Relaxed structures: P21/m ZrS3(001) on I41/a CaWO4(001)

3 cells of ZrS3(001) on 2 of CaWO4(001), with [100] along [100]; the film is strained by +1.5% and −4.3% in the plane and +1.6% along its normal. The learned potential PET-MAD placed the film on the substrate, for up to three pairs of terminations. DFT then relaxed up to 6 Å on each side of the interface, with the rest of the substrate held and the rest of the film rigid, and the same atoms of each slab alone.

The interface (14 Ca, 56 O, 54 S, 14 W and 18 Zr atoms), relaxed in r2SCAN+rVV10:
156
Lattice="5.2217 0 0 0 10.4434 0 0 0 60.48" pbc="T T F"
O 4.329 1.166 7.357
O 0.888 4.069 7.357
O 4.329 6.388 7.357
O 0.888 9.291 7.357
W 5.217 0.004 8.342
W 5.217 5.226 8.342
Ca 2.607 2.612 8.366
Ca 2.607 7.833 8.366
O 1.287 0.911 9.244
O 3.929 4.314 9.241
O 1.287 6.133 9.244
O 3.929 9.536 9.241
O 3.968 1.751 10.155
O 1.252 3.473 10.158
O 3.968 6.973 10.155
O 1.252 8.695 10.158
Ca 2.609 0.001 11.096
W 5.221 2.611 11.104
Ca 2.609 5.222 11.096
W 5.221 7.832 11.104
O 0.816 1.363 12.083
O 4.404 3.86 12.083
O 0.816 6.584 12.083
O 4.404 9.082 12.083
O 3.429 1.351 12.969
O 1.793 3.87 12.969
O 3.429 6.573 12.969
O 1.793 9.092 12.969
Ca 0 0 13.947
W 2.611 2.611 13.947
Ca 0 5.222 13.947
W 2.611 7.832 13.947
O 1.351 1.793 14.924
O 3.87 3.429 14.924
O 1.351 7.014 14.924
O 3.87 8.651 14.924
O 3.87 0.818 15.783
O 1.351 4.404 15.783
O 3.87 6.04 15.783
O 1.351 9.625 15.783
W 2.611 0 16.761
Ca 0 2.611 16.761
W 2.611 5.222 16.761
Ca 0 7.832 16.761
O 1.793 1.26 17.739
O 3.429 3.962 17.739
O 1.793 6.481 17.739
O 3.429 9.184 17.739
O 4.404 1.26 18.598
O 0.818 3.962 18.598
O 4.404 6.481 18.598
O 0.818 9.184 18.598
W 0 0 19.576
Ca 2.611 2.611 19.576
W 0 5.222 19.576
Ca 2.611 7.832 19.576
O 1.26 0.818 20.554
O 3.962 4.404 20.554
O 1.26 6.04 20.554
O 3.962 9.625 20.554
O 3.991 1.785 21.436
O 1.234 3.429 21.425
O 3.983 7.012 21.42
O 1.237 8.658 21.429
Ca 2.612 0 22.411
W 0.004 2.609 22.428
Ca 2.607 5.219 22.395
W 5.218 7.834 22.414
O 0.882 1.363 23.384
O 4.327 3.851 23.363
O 0.878 6.593 23.365
O 4.345 9.075 23.376
O 1.66 3.889 24.21
O 3.528 6.532 24.218
O 3.536 1.311 24.255
O 1.696 9.135 24.251
W 2.598 2.614 25.112
Ca 5.215 5.228 25.147
W 2.61 7.822 25.118
Ca 0.003 10.432 25.184
O 3.735 3.531 26.097
O 1.457 6.941 26.113
O 3.767 8.666 26.142
O 1.471 1.748 26.151
S 5.062 3.085 28.933
S 5.06 6.539 28.901
S 5.052 10.05 28.863
S 2.99 3.075 29.003
S 2.987 6.552 28.973
S 2.981 10.045 28.977
Zr 4.06 8.296 30.536
Zr 4.06 1.34 30.559
Zr 4.049 4.815 30.568
S 1.443 1.334 31.41
S 1.438 4.818 31.414
S 1.443 8.299 31.401
S 4.054 3.073 32.471
S 4.054 6.569 32.457
S 4.058 10.03 32.452
Zr 1.442 3.076 33.313
Zr 1.442 6.557 33.313
Zr 1.442 10.038 33.313
S 0.409 1.347 34.934
S 2.481 1.328 34.925
S 0.409 4.828 34.934
S 2.481 4.809 34.925
S 0.409 8.31 34.934
S 2.481 8.291 34.925
S 1.825 3.079 38.03
S 3.895 3.067 38.012
S 3.895 6.548 38.012
S 1.825 6.561 38.03
S 1.825 10.042 38.03
S 3.895 10.029 38.012
Zr 2.866 1.333 39.64
Zr 2.866 4.814 39.64
Zr 2.866 8.295 39.64
S 0.255 1.336 40.499
S 0.255 4.817 40.499
S 0.255 8.298 40.499
S 2.867 3.074 41.542
S 2.867 6.555 41.542
S 2.867 10.036 41.542
Zr 0.258 3.076 42.403
Zr 0.258 6.557 42.403
Zr 0.258 10.038 42.403
S 1.297 1.328 44.015
S 4.448 1.347 44.024
S 1.297 4.809 44.015
S 4.448 4.828 44.024
S 1.297 8.291 44.015
S 4.448 8.31 44.024
S 0.641 3.079 47.12
S 2.712 3.067 47.102
S 2.712 6.548 47.102
S 0.641 6.561 47.12
S 0.641 10.042 47.12
S 2.712 10.029 47.102
Zr 1.683 1.333 48.73
Zr 1.683 4.814 48.73
Zr 1.683 8.295 48.73
S 4.296 1.331 49.594
S 4.296 4.812 49.594
S 4.296 8.294 49.594
S 1.684 3.073 50.625
S 1.684 6.554 50.625
S 1.684 10.035 50.625
Zr 4.296 3.073 51.494
Zr 4.296 6.554 51.494
Zr 4.296 10.035 51.494
S 0.106 1.326 53.118
S 3.256 1.336 53.112
S 0.106 4.807 53.118
S 3.256 4.818 53.112
S 0.106 8.289 53.118
S 3.256 8.299 53.112

The strained slab of P21/m ZrS3(001) alone (54 S and 18 Zr atoms), relaxed in r2SCAN+rVV10:
72
Lattice="5.2217 0 0 0 10.4434 0 0 0 38.4" pbc="T T F"
S 3.018 3.076 7.12
S 5.092 3.073 7.119
S 3.017 6.557 7.122
S 5.091 6.554 7.118
S 3.017 10.039 7.122
S 5.091 10.036 7.118
Zr 4.056 1.334 8.733
Zr 4.056 4.815 8.733
Zr 4.056 8.296 8.733
S 1.444 1.334 9.588
S 1.444 4.815 9.588
S 1.444 8.297 9.588
S 4.056 3.075 10.639
S 4.056 6.556 10.639
S 4.056 10.037 10.639
Zr 1.444 3.074 11.493
Zr 1.444 6.555 11.493
Zr 1.444 10.036 11.493
S 0.412 1.346 13.114
S 2.483 1.327 13.105
S 0.412 4.827 13.114
S 2.483 4.808 13.105
S 0.412 8.308 13.114
S 2.483 8.289 13.105
S 1.827 3.078 16.21
S 3.897 3.065 16.192
S 3.897 6.546 16.192
S 1.827 6.559 16.21
S 1.827 10.04 16.21
S 3.897 10.027 16.192
Zr 2.869 1.331 17.82
Zr 2.869 4.812 17.82
Zr 2.869 8.293 17.82
S 0.258 1.334 18.679
S 0.258 4.815 18.679
S 0.258 8.296 18.679
S 2.87 3.072 19.722
S 2.87 6.554 19.722
S 2.87 10.035 19.722
Zr 0.261 3.074 20.583
Zr 0.261 6.555 20.583
Zr 0.261 10.036 20.583
S 1.3 1.327 22.195
S 4.45 1.346 22.204
S 1.3 4.808 22.195
S 4.45 4.827 22.204
S 1.3 8.289 22.195
S 4.45 8.308 22.204
S 0.644 3.078 25.3
S 2.714 3.065 25.282
S 2.714 6.546 25.282
S 0.644 6.559 25.3
S 0.644 10.04 25.3
S 2.714 10.027 25.282
Zr 1.685 1.331 26.91
Zr 1.685 4.812 26.91
Zr 1.685 8.293 26.91
S 4.298 1.33 27.774
S 4.298 4.811 27.774
S 4.298 8.292 27.774
S 1.686 3.071 28.805
S 1.686 6.553 28.805
S 1.686 10.034 28.805
Zr 4.298 3.071 29.674
Zr 4.298 6.552 29.674
Zr 4.298 10.033 29.674
S 0.109 1.325 31.298
S 3.259 1.335 31.292
S 0.109 4.806 31.298
S 3.259 4.816 31.292
S 0.109 8.287 31.298
S 3.259 8.297 31.292
